Relaxed crystal structures

Y4N2SeS2 (C2/m), relaxed in r2SCAN:
{"group": "C2/m", "cell": {"a": 12.992, "b": 3.854, "c": 10.015, "beta": 128.26}, "sites": [["Y", "4i", 0.2411, 0, 0.3551], ["Y", "4i", 0.4378, 0, 0.1546], ["N", "4i", 0.3563, 0, 0.6364], ["Se", "2a", 0, 0, 0], ["S", "4i", 0.1746, 0, 0.7822]]}

YZr3N5 (Cm), relaxed in r2SCAN:
{"group": "Cm", "cell": {"a": 11.52, "b": 4.088, "c": 8.332, "beta": 137.06}, "sites": [["Y", "2a", 0.2, 0, 0.8], ["Zr", "2a", 0.4099, 0, 0.6732], ["Zr", "2a", 0.7909, 0, 0.1985], ["Zr", "2a", 0.5874, 0, 0.3274], ["N", "2a", 0.8649, 0, 0.5348], ["N", "2a", 0.349, 0, 0.2031], ["N", "2a", 0.1315, 0, 0.4579], ["N", "2a", 0.6568, 0, 0.8437], ["N", "2a", 0.5087, 0, 0.0094]]}

ScZr3N5 (Cm), relaxed in r2SCAN:
{"group": "Cm", "cell": {"a": 10.632, "b": 4.284, "c": 7.411, "beta": 134.61}, "sites": [["Sc", "2a", 0.2, 0, 0.8], ["Zr", "2a", 0.3931, 0, 0.6221], ["Zr", "2a", 0.7684, 0, 0.1695], ["Zr", "2a", 0.5806, 0, 0.3591], ["N", "2a", 0.8559, 0, 0.534], ["N", "2a", 0.3165, 0, 0.1904], ["N", "2a", 0.1129, 0, 0.4413], ["N", "2a", 0.6553, 0, 0.7864], ["N", "2a", 0.4945, 0, -0.0063]]}

ScTi3N5 (Cm), relaxed in r2SCAN:
{"group": "Cm", "cell": {"a": 10.153, "b": 3.978, "c": 7.373, "beta": 136.37}, "sites": [["Sc", "2a", 0.2, 0, 0.8], ["Ti", "2a", 0.4125, 0, 0.661], ["Ti", "2a", 0.8111, 0, 0.2013], ["Ti", "2a", 0.5948, 0, 0.3304], ["N", "2a", 0.8783, 0, 0.5477], ["N", "2a", 0.3472, 0, 0.21], ["N", "2a", 0.1206, 0, 0.434], ["N", "2a", 0.6709, 0, 0.8338], ["N", "2a", 0.5071, 0, 0.0003]]}

AlTi3N5 (Cm), relaxed in r2SCAN:
{"group": "Cm", "cell": {"a": 9.895, "b": 3.87, "c": 7.293, "beta": 136.89}, "sites": [["Ti", "2a", 0.2, 0, 0.8], ["Al", "2a", 0.4055, 0, 0.6574], ["Ti", "2a", 0.7916, 0, 0.1871], ["Ti", "2a", 0.5957, 0, 0.34], ["N", "2a", 0.8828, 0, 0.5499], ["N", "2a", 0.327, 0, 0.1766], ["N", "2a", 0.1255, 0, 0.4537], ["N", "2a", 0.6639, 0, 0.8086], ["N", "2a", 0.5038, 0, 0.0053]]}

MgTi2NbN5 (Cm), relaxed in r2SCAN:
{"group": "Cm", "cell": {"a": 10.114, "b": 4.008, "c": 7.238, "beta": 135.7}, "sites": [["Mg", "2a", 0.2, 0, 0.8], ["Ti", "2a", 0.4131, 0, 0.6646], ["Nb", "2a", 0.8078, 0, 0.2012], ["Ti", "2a", 0.5925, 0, 0.3388], ["N", "2a", 0.866, 0, 0.5496], ["N", "2a", 0.3431, 0, 0.2216], ["N", "2a", 0.1088, 0, 0.4273], ["N", "2a", 0.6642, 0, 0.8226], ["N", "2a", 0.5096, 0, 0.0075]]}

AlZrGe2N5 (R3m), relaxed in r2SCAN:
{"group": "R3m", "cell": {"a": 3.252, "c": 33.115}, "sites": [["Zr", "3a", 0, 0, 0], ["Ge", "3a", 0, 0, 0.4251], ["Ge", "3a", 0, 0, 0.5773], ["Al", "3a", 0, 0, 0.8403], ["N", "3a", 0, 0, 0.371], ["N", "3a", 0, 0, 0.7772], ["N", "3a", 0, 0, 0.512], ["N", "3a", 0, 0, 0.9038], ["N", "3a", 0, 0, 0.6358]]}

YTi3N5 (Cm), relaxed in r2SCAN:
{"group": "Cm", "cell": {"a": 11.164, "b": 3.795, "c": 8.049, "beta": 138.48}, "sites": [["Y", "2a", 0.2, 0, 0.8], ["Ti", "2a", 0.4112, 0, 0.6856], ["Ti", "2a", 0.7893, 0, 0.206], ["Ti", "2a", 0.5993, 0, 0.3338], ["N", "2a", 0.869, 0, 0.5454], ["N", "2a", 0.3729, 0, 0.2434], ["N", "2a", 0.1467, 0, 0.4625], ["N", "2a", 0.6569, 0, 0.8685], ["N", "2a", 0.5127, 0, 0.0194]]}

ScZrTi2N5 (Cm), relaxed in r2SCAN:
{"group": "Cm", "cell": {"a": 10.631, "b": 3.982, "c": 7.778, "beta": 137.16}, "sites": [["Sc", "2a", 0.2, 0, 0.8], ["Ti", "2a", 0.416, 0, 0.6827], ["Zr", "2a", 0.8128, 0, 0.2106], ["Ti", "2a", 0.5988, 0, 0.3322], ["N", "2a", 0.8761, 0, 0.5546], ["N", "2a", 0.3559, 0, 0.1923], ["N", "2a", 0.1299, 0, 0.4514], ["N", "2a", 0.6548, 0, 0.8207], ["N", "2a", 0.5105, 0, 0.0097]]}
